Relaxed structures from a DFT study of interstitial H near the interface of SiO2 on Si0.75Ge0.25(110) strained to Si

They can include metastable forms and reference structures, such as a clean host or a free molecule. Learned potentials proposed many of the starting structures, and made any amorphous part.

A periodic cell (Ge48H13O146Si256, charge -1), relaxed in HSE06:
463
Lattice="10.8886 11.5491 0 -10.8886 11.5491 0 -0.1192 0.8476 31.2664" pbc="T T T"
H -1.275 2.868 0.118
Si 8.261 13.802 0.426
Si 1.469 4.103 0.552
Si -2.914 6.066 0.627
Si 1.511 11.881 0.623
Si 1.511 15.652 0.557
Si -2.928 17.649 0.645
Si 2.848 6.036 0.694
Si 1.484 7.922 0.683
Si -8.185 9.902 0.741
Si 2.757 9.901 0.726
Si -9.435 11.887 0.659
Si -2.961 13.722 0.654
Si 2.873 17.59 0.691
Si 1.472 19.453 0.675
Si -4.169 8.022 0.845
Si -2.834 9.938 0.814
Si 8.057 9.98 0.802
Si 6.775 11.93 0.762
Si -8.021 13.765 0.783
Si 2.917 13.77 0.765
Si 6.815 15.614 0.832
Si 6.714 8.064 0.855
Si -4.268 11.778 0.862
Si -4.203 15.7 0.858
Si -0.019 4.086 2.479
Si -1.383 6.023 2.463
Si 0.011 11.861 2.504
Si -1.386 13.759 2.463
Si 0.017 15.682 2.459
Si -1.393 17.585 2.472
Si -0.037 0.353 2.555
Si -1.489 2.209 2.59
Ge 0.018 7.957 2.586
Si -1.345 9.934 2.616
Ge 0.006 19.52 2.579
Si -1.357 21.499 2.62
Si 4.025 6.055 2.722
Si -6.901 9.904 2.712
Si 4.052 9.956 2.688
Si 5.45 11.837 2.707
Si 4.075 17.563 2.705
Ge -5.491 7.992 2.796
Ge 5.396 8.002 2.804
Si -5.553 11.803 2.79
Si -6.856 13.736 2.79
Si 4.089 13.725 2.768
Ge 5.478 15.644 2.779
Ge -5.493 15.678 2.825
Si 1.277 4.172 4.483
Si -2.681 6.041 4.49
Si 1.25 11.828 4.535
Si -2.728 13.747 4.464
Si 1.301 15.711 4.48
Si -2.688 17.6 4.497
Si 2.668 6.051 4.613
Si 1.323 7.965 4.609
Ge -2.702 9.911 4.598
Ge 2.679 9.925 4.621
Ge 8.186 9.918 4.606
Si -9.655 11.819 4.552
Si -4.105 11.844 4.615
Si 6.785 11.851 4.625
Si 8.178 13.734 4.595
Ge 2.636 13.751 4.619
Si 2.691 17.592 4.586
Si 1.313 19.488 4.606
Si -4.055 7.944 4.671
Si 6.83 7.955 4.678
Ge -8.241 9.907 4.656
Ge -8.287 13.756 4.651
Si -4.028 15.684 4.666
Si 6.871 15.671 4.681
Si -0.03 0.244 6.527
Ge -0.014 4.153 6.501
Si -1.38 6.096 6.456
Si 4.087 6.05 6.505
Si -0.014 7.989 6.543
Si -0.029 11.796 6.5
Ge -1.416 13.72 6.473
Ge -0.01 15.701 6.484
Si -1.383 17.64 6.459
Si 4.084 17.597 6.502
Si -0.017 19.529 6.544
Ge -1.412 2.168 6.57
Si -5.447 7.973 6.569
Si 5.438 7.978 6.573
Si -6.796 9.898 6.57
Si -1.369 9.894 6.574
Si 4.087 9.904 6.569
Si -5.427 11.811 6.559
Si 5.46 11.806 6.558
Ge -6.812 13.761 6.588
Ge 4.083 13.761 6.582
Si -5.417 15.698 6.558
Si 5.473 15.704 6.557
Si -1.369 21.439 6.58
Ge -2.756 6.068 8.414
Ge -2.76 17.616 8.416
Si 1.34 4.113 8.483
Ge 2.722 6.057 8.474
Si -4.134 8.01 8.521
Si 1.339 8.002 8.474
Si 6.753 8.013 8.524
Si -8.141 9.873 8.505
Si -2.738 9.902 8.49
Si 2.74 9.875 8.5
Si 8.152 9.901 8.495
Ge -9.533 11.815 8.479
Si -4.091 11.819 8.483
Ge 1.35 11.82 8.465
Si 6.796 11.818 8.488
Si -2.758 13.742 8.461
Si 8.128 13.742 8.524
Si -8.183 13.774 8.532
Si 2.707 13.774 8.522
Si -4.109 15.654 8.489
Si 1.339 15.659 8.475
Si 6.779 15.656 8.493
Ge 2.718 17.606 8.468
Si 1.34 19.551 8.473
Si -1.395 2.189 10.429
Si -0.006 4.086 10.411
Ge -1.339 6.064 10.392
Si 4.083 6.092 10.427
Si 0.021 8.024 10.427
Si -1.373 9.904 10.406
Si -10.919 11.822 10.442
Ge -5.48 11.816 10.438
Si -0.033 11.822 10.429
Ge 5.407 11.814 10.44
Si -1.396 13.739 10.386
Si -0.008 15.636 10.402
Ge -1.339 17.615 10.391
Si 4.079 17.64 10.424
Si 0.021 19.576 10.426
Si -1.374 21.454 10.412
Si -5.452 7.988 10.475
Si 5.435 7.991 10.477
Si -6.847 9.861 10.47
Si 4.036 9.862 10.467
Si -6.875 13.754 10.462
Si 4.013 13.754 10.457
Ge -5.468 15.676 10.453
Ge 5.418 15.678 10.454
Si 1.323 4.104 12.349
Ge 2.68 6.069 12.348
Si 1.348 11.806 12.348
Si -2.753 13.745 12.311
Si 8.134 13.744 12.341
Si 1.322 15.652 12.343
Ge 2.677 17.62 12.345
Ge -2.749 6.055 12.378
Si -4.141 7.994 12.43
Si 1.31 8.025 12.4
Si 6.747 7.997 12.433
Si -8.176 9.902 12.414
Ge -2.724 9.902 12.38
Si 2.71 9.902 12.413
Ge 8.164 9.904 12.385
Si -9.539 11.805 12.356
Si -4.11 11.839 12.394
Si 6.775 11.838 12.4
Si -8.208 13.738 12.389
Si 2.68 13.738 12.383
Si -4.103 15.646 12.405
Si 6.783 15.646 12.408
Ge -2.75 17.607 12.378
Si 1.309 19.576 12.401
Ge -1.363 13.768 14.241
Ge -1.363 2.219 14.264
Si 0.013 4.156 14.293
Si -1.353 6.066 14.3
Ge 4.104 6.069 14.327
Si -0.024 7.982 14.346
Si -5.467 11.828 14.314
Ge 0.02 11.781 14.337
Si 5.419 11.827 14.319
Si -6.83 13.722 14.293
Si 4.056 13.721 14.291
Si -5.462 15.623 14.319
Si 5.422 15.622 14.317
Si 0.013 15.706 14.287
Si -1.354 17.616 14.3
Ge 4.1 17.619 14.325
Si -0.025 19.533 14.347
Ge 0.021 23.331 14.344
Si -5.46 8.037 14.387
Si 5.43 8.038 14.392
Si -6.853 9.922 14.381
Si -1.401 9.864 14.37
Si 4.033 9.922 14.384
Si -1.402 21.415 14.374
Si 1.463 4.102 16.146
Si 1.46 15.65 16.144
Ge -2.81 6.058 16.186
Si -4.128 11.828 16.241
Si 6.757 11.826 16.248
Si -8.107 13.721 16.249
Si 2.779 13.719 16.246
Si -4.143 15.64 16.248
Si 6.743 15.64 16.244
Ge -2.808 17.608 16.19
Si 2.731 6.039 16.263
Si -2.81 9.909 16.254
Si 8.078 9.909 16.258
Si -9.529 11.852 16.328
Si 1.357 11.851 16.324
Ge -2.682 13.745 16.261
Ge 8.202 13.743 16.278
Si 2.728 17.588 16.26
Si -4.198 8.021 16.383
Ge 1.304 7.974 16.358
Si 6.691 8.021 16.389
Si -8.177 9.926 16.364
Si 2.71 9.926 16.369
Ge 1.303 19.524 16.358
Si -1.371 5.939 18.043
Si -1.367 17.488 18.047
Si 0.192 4.199 18.06
Si 0.197 15.748 18.064
Si -1.216 2.331 18.181
Si 4.042 5.984 18.197
Si -0.234 7.977 18.243
Si -1.482 9.978 18.166
Si -5.434 11.797 18.194
Si -0.031 11.816 18.247
Si 5.453 11.796 18.203
Si -6.767 13.731 18.193
Si 4.119 13.729 18.191
Si -1.214 13.881 18.17
Si -5.436 15.655 18.213
Si 5.447 15.654 18.204
Si 4.038 17.531 18.194
Si -0.231 19.527 18.246
Si -1.48 21.528 18.168
Si -0.029 23.365 18.25
Si -5.608 7.945 18.357
Si 5.281 7.948 18.366
Si -6.887 9.978 18.363
Si 3.997 9.979 18.373
O -2.284 5.499 19.347
H -7.685 13.722 19.369
H 3.199 13.725 19.366
O -2.242 14.302 19.388
O 8.656 14.306 19.408
O -2.28 17.047 19.351
O 1.045 4.345 19.478
O -4.458 11.735 19.519
O 6.43 11.733 19.528
O 1.052 15.889 19.482
O 3.12 5.961 19.557
O -2.359 10.128 19.558
O 8.531 10.129 19.56
O -10.03 11.588 19.616
O 0.855 11.593 19.615
O -4.491 15.647 19.568
O 6.395 15.642 19.556
O 3.124 17.506 19.559
O -7.758 10.286 19.739
O 3.126 10.292 19.75
O -4.808 7.684 19.792
O 6.084 7.685 19.801
Si -2.925 4.129 19.927
Si -2.918 15.674 19.927
Si 1.917 5.336 20.421
Si 1.923 16.881 20.427
Si 0.285 7.927 20.519
Si -3.471 10.872 20.456
Si 7.422 10.872 20.462
Si 0.291 19.475 20.521
Si -9.109 10.655 20.566
Si 1.769 10.66 20.572
O 1.03 6.558 20.988
O 1.082 9.26 20.977
O 1.033 18.104 20.989
O 1.092 20.806 20.979
H -1.029 7.955 21.186
H -1.021 19.506 21.191
Si -4.787 8.2 21.319
Si 6.108 8.2 21.328
O -4.251 9.724 21.284
O 6.649 9.722 21.295
O -2.668 4.153 21.492
O -2.827 11.905 21.515
O 8.071 11.904 21.519
O -2.634 15.681 21.49
O 2.494 4.51 21.669
O 2.501 16.063 21.68
O -8.921 11.465 21.938
O 1.943 11.468 21.948
O -6.261 8.223 22.002
O 4.634 8.228 22.009
O -3.9 7.228 22.281
O -3.897 18.775 22.293
O -7.798 13.651 22.578
O 3.069 13.651 22.585
O -5.947 15.528 22.575
O 4.945 15.511 22.587
Si -7.54 15.237 22.735
Si 3.349 15.232 22.748
Si -2.185 4.605 22.942
Si -2.179 16.149 22.944
O -1.717 6.162 23.011
Si -3.204 12.383 23.012
Si 7.702 12.381 23.019
O -4.29 13.567 23.023
O 6.611 13.56 23.031
O -1.713 17.706 23.012
Si -8.81 12.529 23.146
Si 2.062 12.528 23.16
O -0.941 3.708 23.41
Si -2.79 7.288 23.477
O -0.946 15.258 23.45
Si -2.788 18.826 23.49
O 0.702 1.692 23.609
Si -6.443 8.339 23.608
Si 4.452 8.345 23.614
O -2.473 8.881 23.637
O 0.686 13.235 23.642
Si -4.819 14.969 23.608
Si 6.078 14.959 23.619
O -2.465 20.416 23.66
O -3.531 4.379 23.833
O -3.892 11.162 23.777
O 7.022 11.157 23.788
O -1.87 12.815 23.784
O 9.038 12.816 23.783
O -3.538 15.934 23.819
O -7.67 9.297 23.978
O 3.227 9.305 23.985
Si -0.677 2.298 24.163
O 4.101 6.878 24.22
O -5.06 8.91 24.24
O 5.835 8.912 24.249
Si -0.698 13.836 24.187
O 4.098 18.42 24.214
O 2.922 4.053 24.261
O 2.931 15.592 24.278
Si -3.661 9.712 24.402
Si 7.237 9.708 24.417
O -8.215 11.782 24.455
O 2.665 11.781 24.465
O 0.796 10.057 24.835
O 0.796 21.616 24.826
H 0.374 9.203 24.918
H 0.375 20.759 24.89
O -3.059 6.882 25.04
Si -8.498 10.271 24.971
Si 2.389 10.269 24.981
O -5.565 14.831 25.046
O 5.332 14.814 25.055
O -3.054 18.405 25.051
Si 3.886 15.338 25.573
Si -7.016 15.351 25.557
Si 3.595 18.243 25.749
O -0.741 2.576 25.76
Si 3.59 6.707 25.752
O -0.792 14.095 25.79
O 1.99 6.977 25.855
O 1.993 18.494 25.858
O -3.285 9.927 25.955
O 7.604 9.917 25.971
O -0.607 7.237 26.127
O -0.603 18.716 26.143
O -1.758 4.938 26.283
O 3.976 5.237 26.303
Si -2.071 6.519 26.276
O -1.826 16.443 26.34
O 3.994 16.78 26.306
Si -2.082 18.037 26.297
O -8.013 10.026 26.5
O 2.874 10.023 26.51
H 6.698 12.245 26.517
H -4.195 12.256 26.5
O -7.652 14.235 26.514
O 3.249 14.222 26.529
O -6.533 7.84 26.578
O 4.358 7.84 26.591
Si -1.452 3.477 26.908
Si 0.79 7.048 26.934
Si 0.803 18.589 26.945
Si -4.108 10.882 26.991
Si 6.785 10.872 27.011
Si -1.442 15.002 26.964
O -5.572 10.267 27.16
O 5.318 10.262 27.181
Si -6.811 9.271 27.28
Si 4.076 9.271 27.292
O 8.025 14.416 27.417
O -2.764 7.037 27.631
O -2.775 14.367 27.639
O -2.766 18.595 27.644
O 0.82 5.737 27.837
O -9.519 12.842 27.811
O 1.332 12.866 27.787
O 1.022 8.284 27.933
Si -8.26 13.835 27.945
O 0.858 17.323 27.912
O 1.031 19.862 27.896
Si 2.618 13.822 27.951
O -0.492 3.595 28.215
O -0.431 15.155 28.218
O -3.401 10.846 28.44
O 7.496 10.83 28.457
O -1.031 12.019 28.573
O 9.871 12.007 28.564
O 2.12 3.631 28.685
O -1.191 9.422 28.738
O 2.152 15.185 28.693
O -1.179 20.962 28.721
Si 0.74 4.463 28.806
O -7.012 8.893 28.841
O -7.149 13.072 28.841
O 5.719 14.491 28.813
Si 7.29 14.878 28.797
Si 0.78 16.019 28.834
O -3.522 4.933 28.884
O 3.864 8.89 28.852
O 3.658 13.011 28.887
O -3.508 16.518 28.939
Si -3.476 6.527 28.987
Si -10.351 12.116 28.987
Si 0.533 12.122 28.972
Si -3.444 14.922 29.01
Si -3.469 18.114 29.011
O -4.978 7.133 29.076
Si 0.372 9.186 29.086
O 1.12 10.62 29.122
Si -1.956 10.798 29.109
Si 8.947 10.789 29.113
O -4.969 14.421 29.097
O -4.975 18.701 29.1
Si 0.38 20.729 29.078
O 1.125 22.164 29.155
Si -6.118 7.984 29.85
Si 4.76 7.994 29.87
Si -6.104 13.645 29.93
Si 4.774 13.688 29.853
O 7.995 14.184 30.045
O 0.577 4.917 30.344
O -2.586 6.964 30.279
O -2.594 14.479 30.326
O -2.579 18.542 30.305
O -10.233 12.871 30.414
O 0.666 12.869 30.402
O 0.556 16.411 30.385
O 0.515 20.053 30.534
O 0.498 8.548 30.558
O 3.771 18.541 30.65
O 3.769 6.992 30.668
O 8.882 10.849 30.715
O -2.054 10.903 30.708
O 5.604 12.621 30.727
H 3.577 10.775 30.848
O -5.382 12.491 30.798
O -5.368 8.987 30.866
O 5.506 9.002 30.881
H -7.352 10.78 30.873
O -6.926 14.619 30.92
O 3.975 14.662 30.872
H 5.688 16.547 31.007
H -5.3 16.58 31.01
